Relaxed structures from a DFT study of interstitial H in amorphous In-Ga-Zn oxide (In:Ga:Zn = 1:3:6)

They can include metastable forms and reference structures, such as a clean host or a free molecule. Learned potentials proposed many of the starting structures, and made any amorphous part.

A periodic cell (Ga21HIn7O84Zn42, charge +1), relaxed in HSE06:
155
Lattice="12.3624 0 0 0 12.3624 0 0 0 12.3624" pbc="T T T"
Zn 10.488 8.305 0.109
O 4.191 10.777 0.123
Zn 11.271 3.071 0.249
Ga 6.618 3.858 0.417
In 2.859 8.182 0.526
Ga 5.562 9.635 0.741
Zn 10.68 12.229 0.713
O 8.669 8.448 0.814
Ga 1.215 0.891 0.909
O 7.41 2.249 0.851
O 7.409 5.444 0.919
Zn 8.42 10.4 1.028
Zn 6.178 0.706 1.122
O 6.643 11.113 1.096
O 0.102 11.776 1.103
O 2.446 3.63 1.161
Zn 3.493 5.272 1.219
Zn 9.93 5.477 1.349
O 9.926 3.55 1.507
O 12.032 5.501 1.46
O 2.881 0.702 1.593
O 5.163 4.189 1.615
O 0.155 2.178 1.727
O 11.643 8.71 1.7
O 2.074 9.893 1.745
Ga 3.336 11.29 1.695
Ga 0.395 7.158 1.835
O 4.499 8.578 1.791
O 9.291 0.375 1.949
Ga 8.857 2.212 2.036
Ga 0.293 10.21 2.018
O 2.348 6.646 2.052
Zn 3.847 2.469 2.18
Zn 0.862 4.181 2.188
Ga 6.237 5.473 2.572
Zn 8.464 7.931 2.671
O 5.512 1.361 2.905
O 9.627 6.362 3.139
O 6.733 7.172 3.066
O 4.298 11.122 3.247
O 8.704 9.897 3.256
O 7.365 4.283 3.446
Ga 0.073 1.996 3.602
Zn 4.167 9.209 3.632
O 0.375 7.226 3.749
O 12.193 10.408 3.829
O 8.496 1.955 3.881
In 8.976 12.246 3.923
Zn 6.619 2.593 4.019
O 0.332 3.763 4.021
Zn 2.346 6.708 3.981
O 3.545 2.939 4.106
O 4.978 5.644 4.13
Ga 5.197 0.031 4.223
O 1.295 0.735 4.177
Ga 8.554 5.352 4.316
Zn 10.375 9.582 4.301
O 10.994 1.29 4.459
Zn 11.125 6.497 4.564
Zn 0.75 8.936 4.64
Zn 7.3 9.959 4.644
O 2.703 8.489 4.793
O 5.665 9 4.843
O 6.942 11.933 4.804
Ga 6.022 7.091 4.891
Ga 2.694 1.554 5.055
Ga 3.97 4.432 5.074
Zn 12.029 12.021 5.069
Zn 9.872 2.679 5.207
O 9.871 4.578 5.333
O 10.052 11.24 5.343
O 2.497 5.45 5.375
O 7.681 6.431 5.482
O 10.398 8.112 5.539
O 4.099 0.529 5.648
O 6.553 2.347 5.942
In 0.858 4.371 5.971
O 1.75 2.509 6.326
O 11.942 5.954 6.421
Zn 8.608 7.696 6.547
O 7.745 9.412 6.548
Zn 7.799 1.11 6.58
O 5.362 7.211 6.63
H 6.335 11.637 6.563
Ga 2.568 8.538 6.657
O 0.726 9.083 6.659
O 4.376 4.144 6.949
Zn 9.316 10.488 7.042
O 12.338 12.099 7.028
O 9.461 2.289 7.14
Zn 10.19 5.227 7.131
In 5.603 9.226 7.105
O 3.567 9.893 7.303
Ga 5.96 3.258 7.391
O 5.917 11.44 7.422
In 11.431 7.841 7.48
Zn 4.268 6.085 7.629
Zn 1.058 1.24 7.672
O 8.669 12.23 7.66
Zn 4.391 0.39 7.801
O 2.684 7.16 7.823
Zn 10.537 0.704 7.927
Ga 0.22 10.499 7.883
O 9.618 6.909 8.005
O 7.357 4.248 8.107
O 10.855 9.817 8.138
Zn 2.841 3.266 8.231
O 1.176 4.338 8.19
O 2.788 1.347 8.494
Zn 1.262 6.186 8.525
O 5.58 1.966 8.64
Ga 8.856 3.251 8.618
O 11.971 1.866 8.816
Zn 7.304 11.435 8.845
O 10.204 4.463 8.978
O 5.428 8.997 9.202
Zn 12.017 3.724 9.334
O 1.233 10.201 9.341
O 4.984 5.895 9.433
O 12.246 7.126 9.357
In 3.351 10.007 9.404
Zn 6.894 5.498 9.464
O 8.426 9.977 9.5
O 4.133 11.856 9.714
O 10.617 12.078 9.701
Zn 9.788 6.376 9.944
O 8.226 2.336 10.069
Zn 7.173 8.7 10.072
Ga 10.149 10.297 10.075
Ga 6.317 1.963 10.346
O 3.181 3.491 10.29
O 7.867 6.835 10.336
Zn 3.243 1.168 10.426
O 6.999 0.084 10.478
Zn 12.107 0.88 10.484
Zn 4.677 7.59 10.549
Zn 0.662 8.608 10.519
Ga 4.411 4.732 10.76
O 2.967 8.559 10.833
In 9.022 0.585 10.89
O 6.101 3.887 10.997
O 11.221 9.207 10.988
O 0.045 4.026 11.273
Zn 5.283 11.819 11.265
O 1.45 1.277 11.455
O 5.078 1.407 11.713
Zn 1.823 3.32 11.673
Zn 12.213 5.91 11.747
O 10.733 1.411 11.82
O 6.12 8.447 11.806
O 4.005 6.084 11.925
O 10.299 6.358 11.867
O 9.467 11.169 11.952
Zn 7.533 7.091 12.285
O 0.919 7.471 12.29

A periodic cell (Ga21HIn7O84Zn42, charge -1), relaxed in r2SCAN:
155
Lattice="12.3624 0 0 0 12.3624 0 0 0 12.3624" pbc="T T T"
Zn 10.451 8.387 0.089
O 4.235 10.794 0.117
Zn 11.257 3.11 0.226
Ga 6.588 3.827 0.433
In 2.95 8.121 0.481
Ga 5.632 9.672 0.718
O 8.666 8.401 0.831
Zn 10.69 12.236 0.78
O 7.482 2.298 0.913
O 7.324 5.451 0.942
Ga 1.196 0.926 0.991
O 2.427 3.588 1.129
Zn 6.287 0.7 1.152
Zn 3.484 5.218 1.2
Zn 8.464 10.374 1.192
O 6.683 11.108 1.243
O 0.116 11.791 1.165
Zn 10.002 5.559 1.386
O 9.98 3.644 1.529
O 12.069 5.534 1.45
O 2.89 0.71 1.584
O 5.131 4.137 1.633
O 11.644 8.735 1.688
O 2.105 9.865 1.686
Ga 3.337 11.288 1.657
O 0.111 2.211 1.756
Ga 0.423 7.193 1.816
O 4.582 8.568 1.753
O 9.357 0.489 2.016
O 2.366 6.622 2.012
Ga 0.34 10.203 2.043
Ga 8.914 2.315 2.081
Zn 3.893 2.458 2.158
Zn 0.864 4.183 2.17
Ga 6.178 5.489 2.571
Zn 8.477 7.891 2.684
O 5.516 1.383 2.9
O 6.741 7.17 3.098
O 9.595 6.331 3.211
O 8.782 9.821 3.188
O 4.249 11.113 3.23
Ga 12.354 2.061 3.645
O 7.241 4.34 3.565
Zn 4.213 9.199 3.574
O 0.393 7.227 3.734
O 8.488 2.088 3.903
Zn 2.379 6.648 3.931
O 12.292 10.386 3.864
In 9.055 0.049 3.993
O 0.306 3.83 4.019
Zn 6.59 2.591 4.082
O 3.513 2.987 4.078
O 4.861 5.729 4.063
Ga 5.177 0.018 4.165
O 1.244 0.787 4.151
Zn 10.454 9.541 4.222
Ga 8.441 5.414 4.426
O 10.933 1.348 4.528
Zn 11.136 6.477 4.566
Zn 7.419 9.987 4.567
O 6.973 11.942 4.628
O 2.788 8.429 4.695
Zn 0.843 8.904 4.706
O 5.745 9.104 4.783
Ga 5.927 7.18 4.864
Ga 2.686 1.569 5.022
Ga 3.966 4.46 5.083
Zn 12.017 12.033 5.069
O 10.072 11.181 5.24
Zn 9.703 2.683 5.387
O 9.736 4.611 5.429
O 2.489 5.487 5.427
O 10.418 8.112 5.512
O 4.104 0.551 5.584
O 7.525 6.503 5.607
O 6.596 2.235 5.986
In 0.847 4.372 6.003
O 1.764 2.508 6.325
O 11.896 5.931 6.404
O 4.902 7.403 6.442
Zn 7.136 0.438 6.475
Zn 8.672 7.738 6.543
O 7.829 9.467 6.485
Ga 2.918 8.268 6.565
O 0.898 8.893 6.667
O 4.469 4.165 6.923
In 5.709 9.453 7.028
Zn 9.433 10.548 6.997
O 12.028 12.199 7.006
Zn 10.178 5.214 7.21
O 3.639 9.811 7.231
H 1.885 11.431 7.162
O 9.734 2.428 7.29
Ga 6.016 3.186 7.407
In 11.543 7.851 7.46
O 5.926 11.575 7.473
Zn 1.015 1.137 7.564
O 8.651 12.257 7.554
Zn 4.386 6.052 7.674
Ga 0.597 10.582 7.684
Zn 4.39 0.351 7.851
Zn 10.482 0.718 7.892
O 9.681 6.973 8.014
O 2.772 7.108 7.991
O 11.045 9.868 8.033
O 7.398 4.206 8.14
O 1.158 4.351 8.186
Zn 2.804 3.244 8.286
O 2.755 1.321 8.444
Zn 1.321 6.177 8.647
O 5.502 2.006 8.718
Ga 8.895 3.212 8.696
Zn 7.338 11.423 8.823
O 12.11 1.863 8.887
O 10.195 4.514 9.101
O 5.571 8.984 9.11
Zn 12.008 3.718 9.331
In 3.356 9.863 9.294
O 5.129 5.947 9.445
O 8.529 9.981 9.423
O 1.24 10.108 9.386
O 12.221 7.03 9.454
Zn 7.013 5.414 9.557
O 10.531 12.105 9.717
Ga 10.313 10.256 9.799
O 3.985 11.776 9.764
Zn 9.886 6.415 9.961
Zn 7.295 8.702 10.025
O 8.223 2.295 10.139
Zn 2.671 0.685 10.248
O 3.119 3.711 10.231
Ga 6.317 1.964 10.383
O 7.942 6.829 10.357
O 6.939 0.023 10.462
Zn 11.969 0.901 10.511
Zn 4.842 7.641 10.506
Zn 0.641 8.607 10.524
Ga 4.44 4.812 10.75
O 3.117 8.495 10.813
In 8.949 0.482 10.984
O 6.116 3.926 10.997
O 11.203 9.229 10.953
O 0.058 4.033 11.285
Zn 5.183 11.945 11.266
O 1.359 1.26 11.495
Zn 1.855 3.306 11.616
Zn 12.239 5.941 11.696
O 6.212 8.504 11.766
O 10.674 1.426 11.876
O 5.285 1.457 11.903
O 10.335 6.407 11.913
O 4.099 6.123 11.987
O 9.449 11.165 12.127
Zn 7.545 7.075 12.29
O 0.953 7.505 12.259

A periodic cell (Ga21HIn7O84Zn42, charge -1), relaxed in HSE06:
155
Lattice="12.3624 0 0 0 12.3624 0 0 0 12.3624" pbc="T T T"
Zn 10.46 8.38 0.09
O 4.239 10.811 0.11
Zn 11.248 3.092 0.22
Ga 6.578 3.834 0.441
In 2.941 8.13 0.474
Ga 5.62 9.675 0.702
O 8.674 8.39 0.831
Zn 10.674 12.257 0.797
O 7.473 2.32 0.939
O 7.309 5.455 0.944
Ga 1.191 0.918 0.994
O 2.425 3.596 1.136
Zn 6.295 0.705 1.159
Zn 3.478 5.228 1.197
Zn 8.449 10.357 1.191
O 6.676 11.102 1.224
O 0.101 11.797 1.177
Zn 10.017 5.556 1.396
O 9.981 3.643 1.522
O 12.08 5.543 1.462
O 2.882 0.706 1.586
O 5.125 4.151 1.639
Ga 3.342 11.289 1.648
O 4.562 8.587 1.737
O 11.667 8.735 1.676
O 2.101 9.88 1.669
O 0.115 2.207 1.761
Ga 0.437 7.2 1.817
O 9.354 0.515 2.038
O 2.366 6.64 2.011
Ga 0.343 10.209 2.04
Ga 8.906 2.335 2.095
Zn 3.887 2.466 2.171
Zn 0.857 4.176 2.177
Ga 6.181 5.485 2.58
Zn 8.46 7.88 2.681
O 5.517 1.387 2.904
O 6.722 7.169 3.097
O 9.594 6.33 3.215
O 8.768 9.798 3.192
O 4.255 11.119 3.218
Ga 12.359 2.057 3.647
O 7.249 4.343 3.568
Zn 4.222 9.209 3.572
O 0.397 7.24 3.732
O 8.497 2.103 3.919
Zn 2.374 6.663 3.935
O 12.291 10.382 3.858
In 9.052 0.076 4
O 0.309 3.82 4.026
Zn 6.596 2.592 4.092
O 3.521 2.982 4.093
O 4.875 5.719 4.083
Ga 5.175 0.021 4.157
O 1.245 0.791 4.155
Zn 10.446 9.55 4.21
Ga 8.447 5.412 4.427
O 10.937 1.355 4.528
Zn 11.143 6.488 4.569
Zn 7.413 9.999 4.576
O 6.975 11.954 4.618
O 2.795 8.434 4.704
Zn 0.851 8.914 4.709
O 5.744 9.101 4.788
Ga 5.932 7.178 4.868
Ga 2.686 1.569 5.026
Ga 3.969 4.458 5.09
Zn 12.014 12.036 5.063
O 10.06 11.193 5.215
Zn 9.72 2.693 5.402
O 9.738 4.619 5.436
O 2.485 5.47 5.405
O 10.427 8.122 5.51
O 4.099 0.543 5.57
O 7.534 6.508 5.594
O 6.581 2.232 5.994
In 0.856 4.37 5.997
O 1.756 2.506 6.321
O 11.911 5.93 6.404
O 4.917 7.41 6.447
Zn 7.121 0.431 6.474
Zn 8.675 7.741 6.534
O 7.822 9.464 6.49
Ga 2.92 8.271 6.569
O 0.895 8.901 6.668
O 4.476 4.169 6.924
In 5.705 9.446 7.032
Zn 9.431 10.553 6.975
O 12.032 12.184 7
Zn 10.192 5.225 7.213
H 1.896 11.436 7.18
O 9.734 2.423 7.303
O 3.641 9.798 7.253
Ga 6.015 3.185 7.414
In 11.537 7.861 7.445
O 5.922 11.562 7.469
O 8.652 12.254 7.54
Zn 1.013 1.136 7.561
Zn 4.396 6.059 7.674
Ga 0.601 10.577 7.687
Zn 4.39 0.343 7.86
Zn 10.488 0.711 7.893
O 9.688 6.979 8.003
O 2.765 7.087 7.96
O 11.039 9.866 8.022
O 7.397 4.192 8.152
O 1.148 4.341 8.178
Zn 2.795 3.242 8.3
O 2.756 1.323 8.445
Zn 1.304 6.172 8.611
O 5.512 2.005 8.724
Ga 8.896 3.208 8.702
Zn 7.346 11.416 8.809
O 12.114 1.848 8.895
O 10.195 4.509 9.097
O 5.58 8.976 9.102
Zn 12.007 3.704 9.334
In 3.346 9.867 9.302
O 5.126 5.942 9.449
O 12.219 7.053 9.409
O 8.527 9.978 9.43
O 1.238 10.106 9.388
Zn 7.003 5.398 9.574
O 10.523 12.094 9.718
Ga 10.309 10.247 9.777
O 3.978 11.769 9.765
Zn 9.891 6.412 9.955
Zn 7.298 8.687 10.016
O 8.234 2.288 10.145
Zn 2.671 0.686 10.243
O 3.118 3.71 10.241
O 6.956 0.023 10.446
Ga 6.335 1.961 10.382
O 7.948 6.817 10.354
Zn 11.966 0.885 10.514
Zn 4.847 7.643 10.505
Zn 0.613 8.603 10.513
Ga 4.436 4.811 10.75
O 3.14 8.513 10.821
O 11.183 9.232 10.945
In 8.953 0.463 10.976
O 6.109 3.926 11.008
Zn 5.196 11.945 11.248
O 0.059 4.026 11.29
O 1.359 1.248 11.502
Zn 1.855 3.296 11.626
Zn 12.243 5.925 11.729
O 6.215 8.503 11.765
O 5.313 1.448 11.897
O 10.667 1.417 11.865
O 10.346 6.403 11.912
O 4.082 6.117 11.978
O 0.961 7.501 12.248
O 9.438 11.183 12.152
Zn 7.549 7.074 12.285

A periodic cell (Ga21HIn7O84Zn42, charge -1), relaxed in r2SCAN:
155
Lattice="12.3624 0 0 0 12.3624 0 0 0 12.3624" pbc="T T T"
Zn 10.494 8.314 0.073
Zn 11.278 3.157 0.202
O 4.224 10.804 0.156
Ga 6.576 3.807 0.408
In 2.952 8.14 0.489
Ga 5.634 9.685 0.692
Zn 10.676 12.216 0.723
O 7.51 2.283 0.844
O 8.691 8.419 0.791
Ga 1.148 0.877 0.946
O 7.304 5.445 0.907
Zn 6.308 0.685 1.135
O 2.433 3.567 1.085
Zn 8.49 10.376 1.111
Zn 3.471 5.202 1.166
O 6.721 11.098 1.205
Zn 10.055 5.536 1.379
O 12.091 5.528 1.418
O 0.021 11.832 1.394
O 9.999 3.618 1.537
O 2.841 0.698 1.566
O 5.127 4.129 1.602
O 0.121 2.22 1.722
O 4.596 8.563 1.735
O 11.631 8.744 1.687
Ga 3.3 11.287 1.679
Ga 0.419 7.187 1.797
O 9.293 0.406 1.95
O 2.123 9.83 1.886
Ga 8.931 2.265 2.02
O 2.368 6.612 1.989
Zn 3.883 2.442 2.103
Zn 0.878 4.178 2.141
Ga 0.338 10.185 2.119
Ga 6.172 5.502 2.522
Zn 8.507 7.908 2.646
O 5.518 1.38 2.868
O 6.779 7.171 3.075
O 9.591 6.332 3.187
O 8.792 9.851 3.181
O 4.276 11.12 3.216
O 7.203 4.341 3.547
Zn 4.124 9.212 3.539
Ga 0.008 2.057 3.605
O 0.373 7.212 3.727
O 8.487 2.049 3.835
Zn 2.361 6.647 3.898
O 12.255 10.335 3.935
In 9.047 -0.001 3.956
O 3.517 3.006 4.034
O 0.339 3.817 4.016
O 4.826 5.781 3.98
Zn 6.597 2.58 4.053
Ga 5.175 0.034 4.154
O 1.253 0.802 4.177
Zn 10.408 9.552 4.299
Ga 8.406 5.426 4.385
O 10.941 1.319 4.473
Zn 7.364 9.97 4.498
Zn 11.115 6.459 4.555
O 6.965 11.927 4.623
O 2.723 8.429 4.706
O 5.687 9.1 4.743
Ga 5.896 7.186 4.816
Zn 0.775 8.843 4.788
Ga 2.71 1.6 5.005
Ga 3.979 4.488 5.021
Zn 12.026 12.022 5.011
Zn 9.694 2.675 5.297
O 10.05 11.213 5.314
O 9.703 4.602 5.377
O 2.506 5.516 5.414
O 10.389 8.088 5.535
O 4.099 0.557 5.566
O 7.467 6.485 5.583
O 6.606 2.197 5.957
In 0.881 4.392 6.008
O 1.826 2.536 6.344
O 11.87 5.91 6.388
O 4.848 7.408 6.413
O 7.775 9.453 6.437
Zn 7.127 0.411 6.473
Zn 8.613 7.719 6.51
Ga 2.986 8.212 6.534
O 4.545 4.224 6.808
O 0.786 8.932 6.765
In 5.667 9.496 6.969
Zn 9.331 10.513 7.048
O 12.264 12.074 6.958
O 9.682 2.359 7.188
Zn 10.133 5.181 7.163
O 3.552 9.843 7.169
Ga 5.986 3.173 7.346
Zn 0.93 1.249 7.518
In 11.456 7.768 7.53
O 5.885 11.586 7.489
O 8.607 12.235 7.609
Zn 4.363 6.022 7.655
Ga 0.295 10.466 7.779
Zn 10.447 0.691 7.877
Zn 4.354 0.356 7.98
O 9.578 6.919 7.977
O 2.743 7.121 8.001
O 7.368 4.183 8.083
O 10.907 9.814 8.132
O 1.173 4.344 8.191
Zn 2.694 3.086 8.436
O 2.598 1.148 8.497
Ga 8.855 3.165 8.595
O 5.404 2.043 8.698
Zn 1.302 6.202 8.697
O 11.973 1.891 8.806
Zn 7.251 11.434 8.88
O 10.134 4.455 9.034
O 5.538 8.922 9.027
In 3.423 9.762 9.239
Zn 11.978 3.78 9.307
O 1.347 10.61 9.261
O 5.119 5.935 9.419
O 8.446 9.977 9.439
Zn 7.007 5.38 9.518
O 12.03 6.721 9.452
O 10.506 12.121 9.692
O 3.968 11.687 9.761
Zn 9.883 6.338 9.934
Zn 7.248 8.633 9.966
Ga 10.169 10.301 9.989
Zn 2.163 0.006 10.073
O 8.166 2.297 10.057
O 3.096 3.721 10.242
O 7.934 6.793 10.335
Ga 6.256 1.986 10.363
O 6.87 0.06 10.498
Zn 11.889 0.981 10.481
Zn 4.836 7.592 10.54
Ga 4.429 4.805 10.731
O 3.126 8.492 10.799
O 11.223 9.154 10.883
In 8.89 0.547 10.965
O 6.108 3.928 10.966
Zn 0.732 9.422 11.178
O 0.067 4.047 11.252
Zn 4.998 12.075 11.301
O 1.266 1.172 11.446
Zn 12.268 6.065 11.505
Zn 1.839 3.192 11.585
O 6.209 8.499 11.741
H 1.452 10.68 11.817
O 5.274 1.527 11.945
O 10.604 1.454 11.882
O 10.329 6.373 11.91
O 4.102 6.124 11.966
O 9.485 11.131 11.976
Zn 7.566 7.07 12.267
O 0.942 7.599 12.287

A periodic cell (Ga21HIn7O84Zn42, charge -1), relaxed in HSE06:
155
Lattice="12.3624 0 0 0 12.3624 0 0 0 12.3624" pbc="T T T"
Zn 10.505 8.323 0.071
Zn 11.269 3.147 0.197
O 4.228 10.817 0.151
Ga 6.564 3.811 0.415
In 2.938 8.155 0.491
Ga 5.622 9.687 0.681
Zn 10.657 12.236 0.741
O 8.695 8.41 0.785
Ga 1.138 0.869 0.948
O 7.501 2.303 0.871
O 7.284 5.448 0.903
Zn 6.314 0.692 1.145
O 2.426 3.575 1.095
Zn 8.475 10.361 1.11
Zn 3.462 5.212 1.162
O 6.711 11.093 1.19
Zn 10.075 5.538 1.382
O 12.101 5.538 1.424
O 0.01 11.828 1.385
O 9.996 3.623 1.529
O 2.829 0.695 1.565
O 5.119 4.141 1.605
O 0.119 2.213 1.729
O 4.577 8.579 1.723
O 11.644 8.745 1.686
Ga 3.302 11.29 1.668
Ga 0.427 7.194 1.795
O 2.117 9.844 1.865
O 9.289 0.433 1.977
Ga 8.925 2.287 2.034
O 2.368 6.627 1.988
Zn 3.872 2.449 2.117
Zn 0.864 4.173 2.148
Ga 0.337 10.191 2.116
Ga 6.173 5.499 2.527
Zn 8.495 7.897 2.638
O 5.517 1.384 2.873
O 6.763 7.171 3.067
O 9.59 6.332 3.188
O 8.78 9.825 3.182
O 4.278 11.126 3.202
O 7.207 4.345 3.548
Zn 4.135 9.223 3.54
Ga 0.013 2.052 3.611
O 0.375 7.223 3.725
O 8.498 2.067 3.852
Zn 2.35 6.657 3.9
O 12.262 10.333 3.93
In 9.046 0.029 3.967
O 3.521 3.002 4.049
O 0.343 3.806 4.027
O 4.836 5.777 3.989
Ga 5.171 0.036 4.144
Zn 6.604 2.58 4.064
O 1.255 0.805 4.182
Zn 10.408 9.557 4.278
Ga 8.413 5.423 4.381
O 10.948 1.325 4.482
Zn 7.362 9.981 4.505
Zn 11.123 6.466 4.559
O 6.968 11.936 4.611
O 2.733 8.428 4.713
Ga 5.904 7.184 4.812
Zn 0.787 8.85 4.795
O 5.69 9.095 4.75
Ga 2.71 1.599 5.012
Ga 3.985 4.489 5.02
Zn 12.03 12.021 5.008
Zn 9.712 2.687 5.313
O 10.043 11.219 5.286
O 9.707 4.613 5.379
O 2.503 5.499 5.395
O 4.094 0.548 5.549
O 10.399 8.097 5.53
O 7.478 6.491 5.565
O 6.596 2.191 5.965
In 0.894 4.384 6.006
O 1.819 2.526 6.347
O 11.887 5.902 6.391
O 4.867 7.407 6.415
O 7.771 9.45 6.442
Zn 7.107 0.399 6.471
Zn 8.622 7.72 6.494
Ga 3.018 8.194 6.529
O 4.568 4.232 6.794
O 0.769 8.929 6.769
In 5.67 9.489 6.972
Zn 9.336 10.515 7.021
O 12.269 12.059 6.955
O 9.675 2.362 7.204
Zn 10.146 5.191 7.165
O 3.56 9.819 7.178
Ga 5.987 3.171 7.348
Zn 0.927 1.236 7.522
In 11.454 7.771 7.517
O 5.88 11.571 7.491
O 8.61 12.228 7.588
Zn 4.378 6.019 7.655
Ga 0.295 10.456 7.776
Zn 10.439 0.695 7.885
Zn 4.358 0.353 8.011
O 9.588 6.928 7.965
O 2.74 7.092 7.971
O 7.364 4.173 8.098
O 10.903 9.814 8.126
O 1.159 4.328 8.185
O 2.584 1.132 8.515
Zn 2.663 3.064 8.471
Ga 8.852 3.168 8.606
O 5.413 2.042 8.702
Zn 1.291 6.187 8.668
O 11.97 1.88 8.811
Zn 7.268 11.428 8.865
O 10.13 4.457 9.032
O 5.534 8.912 9.022
In 3.436 9.758 9.238
Zn 11.969 3.769 9.311
O 1.351 10.59 9.252
O 5.113 5.928 9.426
O 12.036 6.743 9.431
Zn 6.995 5.371 9.534
O 8.444 9.973 9.456
O 10.49 12.117 9.696
O 3.968 11.673 9.762
Zn 9.888 6.342 9.927
Zn 7.241 8.627 9.967
Ga 10.171 10.296 9.964
O 8.175 2.291 10.065
Zn 2.162 12.34 10.096
O 3.091 3.718 10.256
O 7.938 6.788 10.328
Ga 6.272 1.983 10.362
O 6.885 0.061 10.478
Zn 11.878 0.979 10.487
Zn 4.825 7.584 10.554
Ga 4.426 4.798 10.731
O 3.128 8.51 10.806
O 11.228 9.191 10.894
In 8.892 0.533 10.963
O 6.101 3.924 10.975
Zn 0.747 9.439 11.15
O 0.063 4.05 11.253
Zn 5.022 12.067 11.287
O 1.255 1.171 11.454
Zn 12.269 6.075 11.502
Zn 1.832 3.189 11.599
O 6.204 8.496 11.741
H 1.473 10.719 11.8
O 5.301 1.514 11.936
O 10.591 1.453 11.877
O 10.341 6.384 11.907
O 4.085 6.116 11.953
O 9.471 11.15 12.001
Zn 7.571 7.068 12.26
O 0.948 7.609 12.287

A periodic cell (Ga21HIn7O84Zn42, charge -1), relaxed in r2SCAN:
155
Lattice="12.3624 0 0 0 12.3624 0 0 0 12.3624" pbc="T T T"
Zn 10.492 8.385 0.059
Zn 11.192 3.121 0.173
O 4.366 10.973 0.199
Ga 6.486 3.805 0.411
In 2.989 8.081 0.405
Ga 5.64 9.683 0.681
Zn 10.687 12.247 0.744
O 7.312 2.197 0.822
O 8.682 8.345 0.795
O 7.182 5.437 0.917
Ga 1.165 0.992 1.017
O 2.346 3.612 1.215
Zn 8.539 10.308 1.18
O 0.097 11.845 1.227
Zn 6.38 0.501 1.276
O 9.801 3.665 1.346
Zn 3.424 5.222 1.268
Zn 10.033 5.581 1.371
O 6.759 10.999 1.358
O 12.058 5.558 1.478
O 2.853 0.755 1.643
O 5.056 4.081 1.638
O 2.116 9.911 1.637
O 4.564 8.599 1.72
O 11.664 8.749 1.685
Ga 3.331 11.334 1.677
O 0.019 2.247 1.786
Ga 0.451 7.213 1.826
O 9.281 0.476 1.941
Ga 8.826 2.296 1.961
O 2.367 6.681 2.048
Ga 0.356 10.223 2.043
Zn 3.859 2.441 2.198
Zn 0.791 4.203 2.254
Ga 6.123 5.497 2.556
Zn 8.496 7.864 2.668
O 5.529 1.336 2.892
O 6.745 7.17 3.078
O 9.591 6.293 3.212
O 8.832 9.769 3.176
O 4.196 11.14 3.286
O 7.16 4.356 3.584
Zn 4.191 9.208 3.552
Ga 12.301 2.054 3.665
O 8.5 2.113 3.801
O 0.39 7.245 3.759
O 12.305 10.39 3.876
In 9.096 0.069 3.953
O 4.789 5.794 3.983
Zn 2.385 6.695 3.976
Zn 6.603 2.566 4.051
O 3.507 2.949 4.098
O 0.246 3.81 4.099
O 1.222 0.832 4.19
Zn 10.478 9.526 4.248
Ga 5.219 12.354 4.185
Ga 8.397 5.417 4.42
Zn 7.466 9.98 4.548
O 10.898 1.32 4.554
Zn 11.14 6.465 4.573
O 7.014 11.942 4.639
Zn 0.858 8.923 4.733
Ga 5.91 7.22 4.831
O 2.796 8.476 4.762
O 5.751 9.149 4.753
Ga 3.977 4.471 5.016
Ga 2.683 1.54 5.066
Zn 12.069 12.023 5.11
O 10.052 11.178 5.229
Zn 9.641 2.666 5.387
O 9.654 4.586 5.445
O 2.471 5.433 5.393
O 10.412 8.084 5.535
O 4.182 0.604 5.611
O 7.494 6.526 5.594
O 6.75 2.213 5.948
In 0.865 4.331 6.054
O 11.869 5.878 6.416
O 4.88 7.442 6.405
Zn 7.211 0.406 6.504
O 1.868 2.462 6.463
O 7.846 9.483 6.47
Zn 8.651 7.736 6.565
Ga 2.912 8.297 6.656
O 0.882 8.864 6.705
H 2.711 11.057 6.743
O 1.866 11.551 6.68
O 4.626 4.229 6.772
In 5.707 9.46 7.006
Zn 9.443 10.559 7.001
O 11.941 12.142 7.051
Zn 10.136 5.188 7.207
O 9.738 2.411 7.301
Ga 6.11 3.238 7.291
O 3.641 9.809 7.412
In 11.522 7.794 7.478
O 5.923 11.586 7.501
Zn 1.149 0.929 7.637
Zn 4.431 6.027 7.602
Ga 0.479 10.546 7.635
Zn 4.467 0.503 7.67
O 8.656 12.23 7.653
Zn 10.503 0.732 7.945
O 2.785 6.998 7.937
O 9.652 6.936 8.043
O 10.999 9.802 8.044
O 7.428 4.241 8.137
O 1.146 4.344 8.225
Zn 2.647 3.103 8.328
O 5.549 2.04 8.57
O 2.898 1.176 8.665
Ga 8.883 3.199 8.7
Zn 1.329 6.173 8.674
O 12.223 1.817 8.876
Zn 7.319 11.331 8.874
O 5.873 8.825 8.965
O 10.2 4.476 9.11
Zn 11.99 3.654 9.328
O 1.196 10.289 9.321
O 5.045 5.958 9.447
O 12.272 7.076 9.474
O 8.582 9.993 9.536
In 3.295 10.435 9.483
Zn 6.918 5.389 9.578
O 10.596 12.103 9.738
Ga 10.376 10.256 9.838
Zn 9.837 6.323 9.985
Zn 7.445 8.582 10.015
O 8.18 2.267 10.118
Zn 4.747 7.849 10.207
Ga 6.274 1.926 10.273
O 3.071 3.605 10.303
O 7.933 6.715 10.421
O 6.874 0.018 10.496
Zn 12.085 0.865 10.523
Zn 0.767 8.677 10.484
Zn 3.169 1.419 10.58
Ga 4.351 4.837 10.747
O 3.048 8.655 10.731
In 8.949 0.447 10.93
Zn 4.959 11.825 10.91
O 6.018 3.885 10.976
O 11.332 9.288 10.996
O 12.348 4.093 11.267
O 4.885 1.396 11.462
O 1.393 1.362 11.556
Zn 12.258 6.017 11.636
Zn 1.73 3.425 11.735
O 6.143 8.508 11.705
O 10.68 1.42 11.825
O 10.361 6.419 11.897
O 3.914 6.09 11.992
O 9.462 11.15 12.105
Zn 7.432 7.088 12.31
O 0.983 7.513 12.261
